Relaxed surfaces of Na2Mg2AlP3O12 (C2)

Miller indices refer to the conventional cell with roughly a = 15.9 Å, b = 7.5 Å, c = 5.1 Å, beta = 109.5°. A slab's termination, or an adsorbate's site, needn't be the most stable one. Unless it was free, the lattice is the bulk crystal's, which may come from another functional.

A (310) slab (3 Al, 6 Mg, 6 Na, 36 O and 9 P atoms), relaxed in r2SCAN with the first 20 atoms held:
60
Lattice="5.1011 0 0 2.4528 13.4956 0 0 0 26.5004" pbc="T T F"
O 4.517 8.59 11.565
Al 5.101 12.183 11.583
Mg 4.99 3.313 11.702
Mg 2.76 7.843 11.655
O 6.467 13.305 11.709
O 1.136 4.756 11.83
O 0.625 1.579 12.118
O 3.281 6.025 12.128
O 5.634 10.712 12.302
O 3.233 3.516 12.426
P 0.098 0.246 12.624
P 2.462 4.824 12.599
O 3.735 12.729 12.571
P 5.288 9.25 12.707
O 6.614 8.514 12.939
O 4.671 0.289 14.049
O 4.468 9.275 13.997
O 2.115 5.009 14.105
Na 5.161 12.653 14.815
Na 2.588 8.075 14.935
O 2.072 7.737 7.33
O 4.938 3.711 7.363
O 4.798 12.616 7.457
Mg 3.496 2.752 8.299
Al 5.913 7.189 8.443
O 4.384 7.995 8.428
P 2.927 8.443 8.423
O 2.838 9.922 8.383
Mg 3.361 11.728 8.388
P 5.653 4.097 8.644
O 2.032 3.863 8.682
O 6.992 12.792 8.737
P 5.529 13.109 8.69
O 5.455 5.636 8.949
O 2.848 1.093 8.988
O 4.854 3.342 9.749
O 2.106 7.85 9.68
O 4.747 12.278 9.855
Na 2.61 1.698 11.223
Na 5.184 6.453 11.203
O 2.05 1.382 15.072
Mg 0.358 0.664 15.818
Al 2.496 4.9 15.846
O 6.326 10.916 15.822
Mg 4.996 9.576 15.876
O 3.798 6.119 15.971
O 5.707 7.785 16.106
O 3.312 12.239 16.215
O 2.957 3.334 16.396
P 2.585 1.817 16.457
O 3.248 9.719 16.641
O 1.043 5.429 16.686
O 3.844 1.022 16.813
P 5.081 6.551 16.803
P 2.453 11.078 16.764
O 1.453 1.521 17.437
O 4.664 6.886 18.203
O 2.065 11.296 18.206
Na 2.781 8.207 18.319
Na 0.019 0.043 18.504
